Relaxed structures: Fm-3m ZrO2(110) on Ia-3 Sc2O3(110)

4 cells of ZrO2(110) on 1 of Sc2O3(110), with [1-11] along [1-1-1]; the film is strained by −3.1% and −3.1% in the plane and +2.8% along its normal. The learned potential PET-MAD placed the film on the substrate, for up to three pairs of terminations. DFT then relaxed up to 6 Å on each side of the interface, with the rest of the substrate held and the rest of the film rigid, and the same atoms of each slab alone.

The interface (160 O, 48 Sc and 44 Zr atoms), relaxed in r2SCAN+rVV10:
252
Lattice="8.5228 0 0 -2.8409 8.0354 0 0 0 53.76" pbc="T T F"
O 0.885 1.275 7.11
O 0.315 6.831 7.105
O 5.252 0.991 7.195
Sc 4.626 2.942 7.226
O 3.568 4.7 7.268
Sc 7.327 1.28 7.411
O 6.525 3.292 7.423
Sc 1.642 5.369 7.388
O 4.826 7.355 7.467
Sc -1.615 7.319 7.555
Sc 4.08 0.155 8.609
O 0.819 4.048 8.59
O 3.53 2.274 8.749
Sc 4.32 6.022 8.849
Sc 1.431 2.044 8.913
O 6.374 5.714 8.899
O 2.201 6.366 9.016
Sc -1.215 3.912 9.21
O 2.016 0.049 9.269
O -0.637 1.825 9.279
O 4.854 0.717 10.511
Sc 1.647 4.875 10.481
O 4.861 7.302 10.528
O 3.778 4.79 10.598
Sc 4.061 2.735 10.724
Sc -1.639 6.75 10.699
O 6.09 3.157 10.781
Sc 6.887 1.134 10.948
O 1.902 2.85 10.857
O -0.4 5.02 10.856
O -0.671 7.935 12.093
O 1.902 5.987 12.167
Sc 4.059 6.17 12.167
O -0.413 2.155 12.341
Sc 4.261 0 12.415
Sc -1.421 4.018 12.415
O 6.095 5.88 12.489
O 6.353 0.101 12.737
Sc 1.623 1.865 12.663
O 3.78 2.048 12.663
Sc -1.218 6.888 13.906
O 6.095 3.023 13.991
O 3.78 5.217 13.996
O -0.413 4.885 14.065
Sc 7.305 1.291 14.155
O 1.902 3.248 14.245
Sc 1.623 5.309 14.155
O 0.818 0.727 14.318
O 0.818 7.311 14.313
Sc 4.059 3.157 14.403
Sc 6.9 4.161 15.646
O -2.17 6.255 15.646
O 3.659 8.032 15.572
O 3.512 1.679 15.821
Sc 1.421 2.009 15.895
Sc 4.261 6.027 15.895
O -0.671 2.338 15.968
O 2.17 5.798 16.143
Sc 1.623 7.892 16.143
O 4.864 4.021 16.217
Sc 7.305 0.861 17.386
O 0.939 0.77 17.544
O 2.023 3.291 17.471
O -0.818 4.742 17.476
Sc 4.059 2.727 17.634
Sc -1.623 6.744 17.634
O 0.413 7.168 17.724
O 5.269 0.995 17.798
O 4.743 6.836 17.793
Sc 1.218 5.165 17.883
O 7.584 1.969 19.126
Sc 1.218 2.152 19.126
O 5.01 3.917 19.052
O 2.428 6.173 19.3
Sc 4.261 0 19.374
O 3.254 1.862 19.448
Sc -1.421 4.018 19.374
Sc 4.464 5.883 19.622
O -1.902 6.066 19.622
O 0.671 4.119 19.696
Sc 4.464 2.87 20.865
O 5.269 0.867 21.024
O 0.939 1.2 20.955
O 0.413 7.04 20.95
Sc 7.305 1.291 21.114
Sc 1.623 5.309 21.114
O 4.743 7.266 21.204
O 6.5 3.294 21.272
O 3.659 4.745 21.277
Sc -1.623 7.174 21.362
O 0.829 4.027 22.524
Sc 4.048 0.144 22.606
O 3.49 2.242 22.575
Sc 1.413 2.021 22.83
O 6.364 5.69 22.767
Sc 4.262 6.021 22.871
O 2.175 6.361 22.933
O 7.858 1.784 23.069
Sc -1.197 3.875 23.074
O 2.015 0.007 23.178
O 4.791 0.734 24.423
Sc 1.641 4.909 24.364
O 4.898 7.286 24.418
Sc 4.043 2.746 24.527
O 3.763 4.806 24.536
O 6.101 3.131 24.637
Sc -1.616 6.722 24.552
Sc 6.84 1.108 24.743
O 1.851 2.835 24.72
O -0.383 5 24.733
O -0.752 7.899 26.082
O 1.878 5.962 26.221
Sc 4.082 6.19 26.207
O -0.477 2.026 26.293
Sc -1.372 3.952 26.269
O 6.123 5.756 26.302
O 6.301 0.1 26.426
Sc 4.262 0.052 26.513
Sc 1.57 1.849 26.518
O 3.713 2.113 26.459
O 6.221 3.121 27.894
O -0.502 4.87 27.945
O 3.674 4.958 27.901
Zr -1.488 6.863 27.859
Zr 7.159 1.065 28.128
O 1.912 3.125 28.09
O 4.899 7.07 28.139
Zr 1.548 5.198 28.22
O 0.904 0.839 28.282
O 5.032 0.966 28.338
Zr 4.239 3.032 28.251
O 0.574 7.141 28.279
O -0.658 2.23 29.773
O -1.896 6.209 29.847
O 2.334 6.169 29.861
Zr 4.312 0.077 30.049
Zr 1.425 2.071 29.997
O 3.585 2.25 29.982
Zr -1.322 4.148 30.005
Zr 4.424 6.175 29.994
O 6.585 0.173 30.119
O 0.836 4.231 30.11
O 5.09 4.173 30.061
O 2.309 0.244 30.37
O 6.474 3.035 31.841
O 0.626 1.122 31.857
O 4.92 1.055 31.881
Zr 7.114 1.058 31.919
O 2.169 2.984 31.912
Zr 4.306 3.112 31.878
Zr 1.479 5.042 31.933
O -0.766 5.063 31.866
O 3.557 5.096 31.873
O 0.841 6.99 31.907
O 5.071 6.972 31.855
Zr -1.323 7.133 31.868
O 2.178 0.057 33.737
Zr 4.32 0.074 33.737
O 6.462 0.09 33.737
O -0.663 2.066 33.737
Zr 1.479 2.083 33.737
O 3.621 2.099 33.737
Zr -1.362 4.092 33.737
O 0.78 4.108 33.737
O 5.019 4.075 33.737
O -2.061 6.117 33.737
O 2.178 6.084 33.737
Zr 4.32 6.101 33.737
O 0.78 1.095 35.583
O 5.019 1.062 35.583
Zr 7.161 1.079 35.583
O 2.178 3.07 35.583
Zr 4.32 3.087 35.583
O 6.462 3.103 35.583
O -0.663 5.079 35.583
Zr 1.479 5.096 35.583
O 3.621 5.112 35.583
Zr -1.362 7.105 35.583
O 0.78 7.121 35.583
O 5.019 7.088 35.583
O 2.178 0.057 37.428
Zr 4.32 0.074 37.429
O 6.462 0.09 37.429
O -0.663 2.066 37.428
Zr 1.479 2.083 37.429
O 3.621 2.099 37.429
Zr -1.362 4.092 37.429
O 0.78 4.108 37.429
O 5.019 4.075 37.428
O -2.061 6.117 37.429
O 2.178 6.084 37.428
Zr 4.32 6.101 37.429
O 0.78 1.095 39.274
O 5.019 1.062 39.274
Zr 7.161 1.079 39.275
O 2.178 3.07 39.274
Zr 4.32 3.087 39.275
O 6.462 3.103 39.274
O -0.663 5.079 39.274
Zr 1.479 5.096 39.275
O 3.621 5.112 39.274
Zr -1.362 7.105 39.275
O 0.78 7.121 39.274
O 5.019 7.088 39.274
O 2.178 0.057 41.12
Zr 4.32 0.074 41.121
O 6.462 0.09 41.12
O -0.663 2.066 41.12
Zr 1.479 2.083 41.121
O 3.621 2.099 41.12
Zr -1.362 4.092 41.121
O 0.78 4.108 41.12
O 5.019 4.075 41.12
O -2.061 6.117 41.12
O 2.178 6.084 41.12
Zr 4.32 6.101 41.121
Zr 7.161 1.079 42.891
Zr 4.32 3.088 42.891
Zr 1.479 5.097 42.891
Zr -1.362 7.106 42.891
O 0.785 1.099 42.958
O 5.025 1.07 42.957
O 2.185 3.079 42.957
O 6.467 3.108 42.958
O -0.656 5.088 42.957
O 3.626 5.117 42.958
O 0.785 7.126 42.958
O 5.025 7.097 42.957
O 2.178 0.054 44.793
O 6.456 0.077 44.795
O -0.663 2.063 44.793
O 3.615 2.086 44.795
O 0.774 4.095 44.795
O 5.018 4.072 44.793
O -2.067 6.104 44.795
O 2.178 6.08 44.793
Zr 4.319 0.069 44.965
Zr 1.478 2.078 44.965
Zr -1.363 4.086 44.965
Zr 4.319 6.095 44.965
Zr 7.159 1.075 46.429
Zr 4.318 3.084 46.429
Zr 1.477 5.093 46.429
Zr -1.364 7.102 46.429
O 0.76 1.068 46.69
O 5.042 1.091 46.695
O 2.201 3.1 46.695
O 6.442 3.077 46.69
O -0.64 5.109 46.695
O 3.601 5.085 46.69
O 0.76 7.094 46.69
O 5.042 7.118 46.695

The strained slab of Fm-3m ZrO2(110) alone (88 O and 44 Zr atoms), relaxed in r2SCAN+rVV10:
132
Lattice="8.5228 0 0 -2.8409 8.0354 0 0 0 33.6" pbc="T T F"
O 6.099 2.587 7.181
O 0.417 6.605 7.182
O 2.054 2.893 7.674
O 4.894 6.91 7.674
O 0.594 0.827 7.835
O 3.434 4.845 7.835
Zr 6.968 0.923 7.978
Zr 4.241 2.851 7.978
Zr 1.286 4.941 7.978
Zr -1.441 6.869 7.978
O 4.801 0.751 8.062
O -0.881 4.769 8.062
Zr 1.353 1.902 9.352
Zr 4.194 5.919 9.352
O 7.624 2.06 9.577
O 5.094 3.849 9.577
O 1.942 6.077 9.577
O -0.588 7.867 9.577
O 3.42 2.079 9.807
O 0.831 3.909 9.807
O 6.261 6.096 9.807
O 3.672 7.927 9.808
Zr 4.336 0.094 9.892
Zr -1.345 4.112 9.892
O 0.838 1.173 11.414
O 3.679 5.191 11.414
Zr 7.207 1.047 11.616
O 5.064 1.124 11.553
Zr 4.278 3.119 11.616
O -0.618 5.142 11.553
Zr 1.525 5.065 11.616
Zr -1.404 7.136 11.616
O 6.489 3.138 11.674
O 0.807 7.155 11.674
O 2.257 3.179 11.807
O 5.098 7.197 11.807
O 2.179 0.056 13.454
Zr 4.321 0.073 13.455
O 6.464 0.089 13.455
O -0.662 2.065 13.454
Zr 1.48 2.082 13.455
O 3.623 2.098 13.455
Zr -1.361 4.091 13.455
O 0.782 4.107 13.455
O 5.02 4.074 13.454
O -2.059 6.116 13.455
O 2.179 6.083 13.454
Zr 4.321 6.1 13.455
O 0.782 1.094 15.301
O 5.02 1.061 15.3
Zr 7.162 1.078 15.301
O 2.179 3.07 15.3
Zr 4.321 3.087 15.301
O 6.464 3.103 15.301
O -0.662 5.078 15.3
Zr 1.48 5.095 15.301
O 3.623 5.111 15.301
Zr -1.361 7.104 15.301
O 0.782 7.12 15.301
O 5.02 7.087 15.3
O 2.179 0.056 17.146
Zr 4.321 0.073 17.147
O 6.464 0.089 17.146
O -0.662 2.065 17.146
Zr 1.48 2.082 17.147
O 3.623 2.098 17.146
Zr -1.361 4.091 17.147
O 0.782 4.107 17.146
O 5.02 4.074 17.146
O -2.059 6.116 17.146
O 2.179 6.083 17.146
Zr 4.321 6.1 17.147
O 0.782 1.094 18.992
O 5.02 1.061 18.992
Zr 7.162 1.078 18.993
O 2.179 3.07 18.992
Zr 4.321 3.087 18.993
O 6.464 3.103 18.992
O -0.662 5.078 18.992
Zr 1.48 5.095 18.993
O 3.623 5.111 18.992
Zr -1.361 7.104 18.993
O 0.782 7.12 18.992
O 5.02 7.087 18.992
O 2.179 0.056 20.838
Zr 4.321 0.073 20.839
O 6.464 0.089 20.838
O -0.662 2.065 20.838
Zr 1.48 2.082 20.839
O 3.623 2.098 20.838
Zr -1.361 4.091 20.839
O 0.782 4.107 20.838
O 5.02 4.074 20.838
O -2.059 6.116 20.838
O 2.179 6.083 20.838
Zr 4.321 6.1 20.839
Zr 7.163 1.079 22.608
Zr 4.322 3.087 22.608
Zr 1.481 5.096 22.608
Zr -1.36 7.105 22.608
O 0.786 1.098 22.676
O 5.027 1.069 22.675
O 2.186 3.078 22.675
O 6.468 3.107 22.676
O -0.655 5.087 22.675
O 3.627 5.116 22.676
O 0.786 7.125 22.676
O 5.027 7.096 22.675
O 2.179 0.053 24.511
O 6.457 0.076 24.513
O -0.662 2.062 24.511
O 3.616 2.085 24.513
O 0.775 4.094 24.513
O 5.02 4.071 24.511
O -2.066 6.103 24.513
O 2.179 6.08 24.511
Zr 4.32 0.068 24.683
Zr 1.479 2.077 24.683
Zr -1.362 4.085 24.683
Zr 4.32 6.094 24.683
Zr 7.16 1.074 26.147
Zr 4.319 3.083 26.147
Zr 1.478 5.092 26.147
Zr -1.363 7.101 26.147
O 0.762 1.067 26.408
O 5.043 1.091 26.413
O 2.202 3.099 26.413
O 6.444 3.076 26.408
O -0.639 5.108 26.413
O 3.603 5.085 26.408
O 0.762 7.093 26.408
O 5.043 7.117 26.413

The interface (160 O, 48 Sc and 44 Zr atoms), relaxed in r2SCAN+rVV10:
252
Lattice="8.5228 0 0 -2.8409 8.0354 0 0 0 53.76" pbc="T T F"
O 5.066 3.939 7.036
O 7.678 1.97 7.117
O 3.161 1.71 7.269
Sc 1.154 2.233 7.29
O 2.603 6.439 7.251
Sc 7.046 3.997 7.459
Sc 1.405 8.003 7.472
O 0.702 4.106 7.598
Sc 4.493 5.791 7.625
O -1.932 6.009 7.619
Sc 4.391 2.844 8.63
O 5.226 0.878 8.923
O 0.933 1.186 8.945
Sc 1.641 5.304 8.939
O 0.416 7.025 8.865
Sc 7.297 1.265 9.022
O 6.461 3.25 9.226
O 3.645 4.728 9.168
O 4.749 7.262 9.183
Sc -1.66 7.117 9.272
O 0.826 4.019 10.429
O 3.503 2.229 10.503
Sc 4.036 0.143 10.566
O 6.346 5.679 10.713
Sc 1.421 2.01 10.803
Sc 4.25 6.023 10.787
O 2.167 6.352 10.828
O 7.85 1.783 11.028
Sc -1.213 3.865 11.027
O -0.802 8.019 11.098
O 4.864 0.724 12.34
Sc 1.623 4.879 12.25
O 4.864 7.308 12.335
O 3.78 4.787 12.408
Sc 4.059 2.727 12.498
Sc -1.623 6.744 12.498
O 6.095 3.15 12.588
Sc 6.9 1.148 12.747
O 1.902 2.818 12.657
O -0.413 5.013 12.662
O -0.671 7.935 13.916
O 1.902 5.987 13.99
Sc 4.059 6.17 13.99
Sc 4.261 0 14.238
O -0.413 2.155 14.164
Sc -1.421 4.018 14.238
O 6.095 5.88 14.312
Sc 1.623 1.865 14.486
O 3.78 2.048 14.486
O 6.353 0.101 14.56
Sc -1.218 6.888 15.729
O 6.095 3.023 15.814
O 3.78 5.217 15.819
O -0.413 4.885 15.888
Sc 7.305 1.291 15.978
Sc 1.623 5.309 15.978
O 0.818 0.727 16.142
O 1.902 3.248 16.068
O 0.818 7.311 16.136
Sc 4.059 3.157 16.226
O 3.659 8.032 17.395
Sc 6.9 4.161 17.469
O -2.17 6.255 17.469
O 3.512 1.679 17.644
Sc 1.421 2.009 17.718
Sc 4.261 6.027 17.718
O -0.671 2.338 17.791
O 4.864 4.021 18.04
O 2.17 5.798 17.966
Sc 1.623 7.892 17.966
Sc 7.305 0.861 19.209
O 2.023 3.291 19.294
O -0.818 4.742 19.299
O 0.939 0.77 19.367
Sc 4.059 2.727 19.457
Sc -1.623 6.744 19.457
O 0.413 7.168 19.547
O 5.269 0.995 19.621
O 4.743 6.836 19.616
Sc 1.218 5.165 19.706
O 7.584 1.969 20.949
Sc 1.218 2.152 20.949
O 5.01 3.917 20.875
O 2.428 6.173 21.123
Sc 4.261 0 21.197
Sc -1.421 4.018 21.197
O 3.254 1.862 21.271
Sc 4.464 5.883 21.445
O -1.902 6.066 21.445
O 0.671 4.119 21.519
O 0.946 1.171 22.737
Sc 4.47 2.865 22.677
O 5.271 0.859 22.844
O 0.412 7.047 22.776
Sc 7.305 1.268 22.905
Sc 1.625 5.318 22.95
O 4.731 7.256 23.022
O 6.5 3.284 23.069
O 3.655 4.741 23.097
Sc -1.629 7.166 23.169
Sc 4.063 0.136 24.432
O 3.556 2.242 24.419
O 0.824 4.02 24.358
Sc 1.449 2.024 24.596
O 6.337 5.718 24.576
Sc 4.226 6.008 24.679
O 2.151 6.359 24.756
O 7.879 1.726 24.862
Sc -1.208 3.879 24.855
O 2.04 0.029 24.99
O 4.803 0.72 26.326
Sc 1.564 4.841 26.283
O 3.721 4.791 26.311
O 4.854 7.207 26.309
Sc 4.101 2.78 26.411
O 6.169 3.108 26.382
Sc -1.603 6.798 26.368
Sc 6.87 1.061 26.543
O 1.894 2.733 26.465
O -0.499 5.048 26.491
O 2.035 6.175 27.788
O -0.584 1.984 27.982
O -0.729 8.03 28.025
Zr 4.168 5.984 28.124
Zr -1.412 4.001 28.19
O 6.327 6.047 28.165
Zr 4.256 0.025 28.341
O 3.607 2.059 28.276
O 6.377 0.051 28.404
Zr 1.471 2.06 28.403
O 0.788 4.038 28.439
O 5.011 4.075 28.479
O 3.353 5.108 29.986
Zr -1.492 6.97 30
O 0.699 6.962 30.04
O 0.655 0.977 30.081
O 6.497 2.883 30.069
Zr 4.29 3.039 30.077
O -0.876 4.988 30.099
O 4.959 6.891 30.117
Zr 7.078 0.921 30.158
O 4.848 0.979 30.169
O 2.171 2.893 30.21
Zr 1.329 4.967 30.176
O 6.392 0.004 31.931
O 0.682 4.026 31.928
O 4.935 4.013 31.868
Zr 4.233 6.011 31.943
O -0.736 7.996 31.907
Zr 1.415 1.946 32
O 7.806 1.969 32.027
Zr 7.065 3.986 31.952
O -2.128 6.038 31.998
O 2.095 6.006 32.022
Zr 1.366 8.018 31.986
O 3.561 2.007 32.06
O 4.921 0.942 33.82
O 0.683 0.975 33.82
Zr 7.063 0.959 33.82
O 2.08 2.95 33.82
Zr 4.222 2.967 33.82
O 6.365 2.983 33.82
O -0.761 4.959 33.82
Zr 1.381 4.976 33.82
O 3.524 4.992 33.82
Zr -1.46 6.985 33.82
O 0.683 7.001 33.82
O 4.921 6.968 33.82
O 7.762 1.946 35.666
Zr 1.381 1.963 35.666
O 3.524 1.979 35.666
O 0.683 3.988 35.666
O 4.921 3.955 35.666
Zr 7.063 3.972 35.666
O 2.08 5.964 35.666
Zr 4.222 5.981 35.666
O 6.365 5.997 35.666
O -0.761 7.973 35.666
Zr 1.381 7.99 35.666
O 3.524 8.006 35.666
O 4.921 0.942 37.511
O 0.683 0.975 37.511
Zr 7.063 0.959 37.512
O 2.08 2.95 37.511
Zr 4.222 2.967 37.512
O 6.365 2.983 37.511
O -0.761 4.959 37.511
Zr 1.381 4.976 37.512
O 3.524 4.992 37.511
Zr -1.46 6.985 37.512
O 0.683 7.001 37.511
O 4.921 6.968 37.511
O 7.762 1.946 39.357
Zr 1.381 1.963 39.358
O 3.524 1.979 39.358
O 0.683 3.988 39.358
O 4.921 3.955 39.357
Zr 7.063 3.972 39.358
O 2.08 5.964 39.357
Zr 4.222 5.981 39.358
O 6.365 5.997 39.358
O -0.761 7.973 39.357
Zr 1.381 7.99 39.358
O 3.524 8.006 39.358
O 4.921 0.942 41.203
O 0.683 0.975 41.203
Zr 7.063 0.959 41.204
O 2.08 2.95 41.203
Zr 4.222 2.967 41.204
O 6.365 2.983 41.203
O -0.761 4.959 41.203
Zr 1.381 4.976 41.204
O 3.524 4.992 41.203
Zr -1.46 6.985 41.204
O 0.683 7.001 41.203
O 4.921 6.968 41.203
Zr 1.382 1.964 42.974
O 3.528 1.984 43.041
O 7.769 1.955 43.04
O 0.687 3.993 43.041
O 4.928 3.963 43.04
Zr 7.064 3.973 42.974
O 2.087 5.972 43.04
Zr 4.223 5.982 42.974
O 6.369 6.002 43.041
O -0.754 7.981 43.04
Zr 1.382 7.991 42.974
O 3.528 8.01 43.041
O 4.921 0.939 44.876
O 0.676 0.962 44.878
O 2.08 2.947 44.876
O 6.358 2.97 44.878
O -0.761 4.956 44.876
O 3.517 4.979 44.878
O 0.676 6.988 44.878
O 4.921 6.965 44.876
Zr 7.062 0.953 45.048
Zr 4.221 2.962 45.048
Zr 1.38 4.971 45.048
Zr -1.461 6.98 45.048
Zr 1.379 1.96 46.512
Zr 7.061 3.969 46.512
Zr 4.22 5.977 46.512
Zr 1.379 7.986 46.512
O 3.504 1.952 46.773
O 7.785 1.976 46.778
O 0.663 3.961 46.773
O 4.944 3.985 46.778
O 2.103 5.994 46.778
O 6.345 5.97 46.773
O -0.738 8.003 46.778
O 3.504 7.979 46.773
